Relaxed structures from a DFT study of one Au atom on free-standing monolayer h-BN with a single B vacancy, at 2% biaxial tension

They can include metastable forms and reference structures, such as a clean host or a free molecule. Learned potentials proposed many of the starting structures, and made any amorphous part.

A slab (AuB35N36), relaxed in r2SCAN+rVV10:
72
Lattice="15.2964 0 0 -7.6482 13.247 0 0 0 14" pbc="T T F"
B 7.647 0.003 6.237
N -2.555 5.901 6.233
N -0.001 5.904 6.231
N 2.553 5.901 6.232
B -1.278 6.631 6.224
B 1.275 6.631 6.223
B 3.825 6.623 6.237
B 11.469 6.623 6.238
N -3.817 8.085 6.233
N -1.273 8.097 6.215
N 1.271 8.097 6.215
N 3.814 8.085 6.233
B -2.545 8.826 6.224
B -0.001 8.832 6.213
B 2.542 8.826 6.224
N -2.536 10.295 6.231
N -0.001 10.3 6.215
N 2.533 10.295 6.231
B -1.269 11.037 6.223
B 1.266 11.037 6.224
N -1.263 12.509 6.232
N 1.26 12.509 6.232
B 5.125 0.002 6.266
B 10.168 0.002 6.267
N 5.106 1.475 6.288
N 7.647 1.474 6.253
N 10.187 1.475 6.29
B 3.831 2.213 6.338
B 6.376 2.212 6.267
B 8.918 2.212 6.267
B 11.463 2.213 6.34
N -1.294 3.729 6.302
N 1.292 3.729 6.302
N 3.83 3.686 6.289
N 6.375 3.682 6.269
N 8.919 3.682 6.27
N 11.464 3.686 6.29
B -0.001 4.443 6.279
B 2.564 4.439 6.266
B 5.102 4.417 6.267
B 7.647 4.416 6.267
B 10.191 4.417 6.268
B 12.73 4.439 6.267
N 5.099 5.887 6.253
N 7.647 5.885 6.27
N 10.195 5.887 6.254
B 6.373 6.619 6.268
B 8.92 6.619 6.268
N 6.37 8.087 6.291
N 8.923 8.087 6.291
B 5.085 8.806 6.268
B 7.647 8.822 6.341
B 10.209 8.806 6.268
N -5.067 10.263 6.303
N 5.064 10.263 6.304
B -3.802 11.026 6.279
B 3.799 11.026 6.281
N -3.774 12.503 6.302
N 3.771 12.502 6.303
N 2.561 1.48 6.46
N 12.732 1.48 6.461
B -1.306 2.277 6.493
B 1.303 2.277 6.492
N 7.647 10.288 6.462
B -6.33 10.979 6.493
B 6.327 10.979 6.494
B -5.025 13.238 6.492
B 5.023 13.238 6.494
N -0.001 1.736 6.735
N -6.146 12.379 6.736
N 6.143 12.379 6.737
Au -0.001 0.001 7.787
